Relaxed crystal structures

La2NiVO6 (R-3), relaxed in r2SCAN+U:
{"group": "R-3", "cell": {"a": 5.579, "c": 13.207}, "sites": [["La", "6c", 0, 0, 0.2498], ["Ni", "3a", 0, 0, 0], ["V", "3b", 0, 0, 0.5], ["O", "18f", 0.5627, -0.0103, 0.2476]]}

CrV3O8 (C2/m), relaxed in r2SCAN+U:
{"group": "C2/m", "cell": {"a": 9.017, "b": 5.772, "c": 4.516, "beta": 89.81}, "sites": [["Cr", "2a", 0, 0, 0], ["V", "2b", 0, 0.5, 0], ["V", "4f", 0.25, 0.25, 0.5], ["O", "4i", 0.1521, 0, 0.308], ["O", "4i", 0.1554, 0.5, 0.2914], ["O", "8j", 0.0968, 0.2635, 0.7999]]}

CrNbV2O8 (Cm), relaxed in r2SCAN+U:
{"group": "Cm", "cell": {"a": 9.143, "b": 5.984, "c": 4.577, "beta": 90.9}, "sites": [["Cr", "2a", 0, 0, 0], ["Nb", "2a", 0.4795, 0, 0.0403], ["V", "4b", 0.2354, 0.2519, 0.5296], ["O", "2a", 0.1546, 0, 0.3091], ["O", "2a", 0.3483, 0, 0.6913], ["O", "2a", 0.6522, 0, 0.3086], ["O", "2a", 0.8442, 0, 0.6942], ["O", "4b", 0.0993, 0.2516, 0.8034], ["O", "4b", 0.3977, 0.2547, 0.2039]]}

CrV2SbO8 (C2/m), relaxed in r2SCAN+U:
{"group": "C2/m", "cell": {"a": 9.048, "b": 6.036, "c": 4.53, "beta": 90.23}, "sites": [["Cr", "2a", 0, 0, 0], ["V", "4f", 0.25, 0.25, 0.5], ["Sb", "2b", 0, 0.5, 0], ["O", "4i", 0.1552, 0, 0.6908], ["O", "4i", 0.3465, 0, 0.3064], ["O", "8j", 0.1002, 0.2502, 0.2017]]}

TiV2TcO8 (C2/m), relaxed in r2SCAN+U:
{"group": "C2/m", "cell": {"a": 9.068, "b": 5.998, "c": 4.544, "beta": 90.04}, "sites": [["Tc", "2a", 0, 0, 0], ["V", "4f", 0.25, 0.25, 0.5], ["Ti", "2b", 0, 0.5, 0], ["O", "4i", 0.1523, 0, 0.6903], ["O", "4i", 0.3474, 0, 0.3042], ["O", "8j", 0.1014, 0.2534, 0.2005]]}

RuV3O8 (C2/m), relaxed in r2SCAN+U:
{"group": "C2/m", "cell": {"a": 8.939, "b": 6.026, "c": 4.474, "beta": 90.16}, "sites": [["Ru", "2a", 0, 0, 0], ["V", "2b", 0, 0.5, 0], ["V", "4f", 0.25, 0.25, 0.5], ["O", "4i", 0.151, 0, 0.3076], ["O", "4i", 0.1499, 0.5, 0.2979], ["O", "8j", 0.1017, 0.2547, 0.7987]]}

CrV2SbO8 (C2/m), relaxed in HSE06:
{"group": "C2/m", "cell": {"a": 9.021, "b": 6.002, "c": 4.516, "beta": 90.3}, "sites": [["Cr", "2a", 0, 0, 0], ["V", "4f", 0.25, 0.25, 0.5], ["Sb", "2b", 0, 0.5, 0], ["O", "4i", 0.1558, 0, 0.6891], ["O", "4i", 0.3462, 0, 0.3067], ["O", "8j", 0.1004, 0.2508, 0.202]]}

Sr2VTcO6 (I4/m), relaxed in r2SCAN+U:
{"group": "I4/m", "cell": {"a": 5.577, "c": 7.672}, "sites": [["Sr", "4d", 0, 0.5, 0.25], ["V", "2a", 0, 0, 0], ["Tc", "2b", 0, 0, 0.5], ["O", "4e", 0, 0, 0.2428], ["O", "8h", 0.2658, 0.2314, 0]]}

SnV2TcO8 (C2/m), relaxed in r2SCAN+U:
{"group": "C2/m", "cell": {"a": 9.125, "b": 6.16, "c": 4.567, "beta": 90.14}, "sites": [["Tc", "2a", 0, 0, 0], ["V", "4f", 0.25, 0.25, 0.5], ["Sn", "2b", 0, 0.5, 0], ["O", "4i", 0.1561, 0, 0.696], ["O", "4i", 0.3462, 0, 0.3185], ["O", "8j", 0.1028, 0.242, 0.2044]]}

La2CoVO6 (P-1), relaxed in r2SCAN+U:
{"group": "P-1", "cell": {"a": 5.481, "b": 5.49, "c": 9.662, "alpha": 74.4, "beta": 74.02, "gamma": 61.05}, "sites": [["La", "2i", 0.1263, 0.1273, 0.6288], ["La", "2i", 0.373, 0.3799, 0.8721], ["Co", "1a", 0, 0, 0], ["Co", "1h", 0.5, 0.5, 0.5], ["V", "2i", 0.2503, 0.2469, 0.2504], ["O", "2i", 0.0602, 0.1575, 0.1534], ["O", "2i", 0.0643, 0.6394, 0.1541], ["O", "2i", 0.0723, 0.675, 0.5861], ["O", "2i", 0.4278, 0.8299, 0.9133], ["O", "2i", 0.4353, 0.3392, 0.3485], ["O", "2i", 0.4405, 0.8543, 0.3432]]}
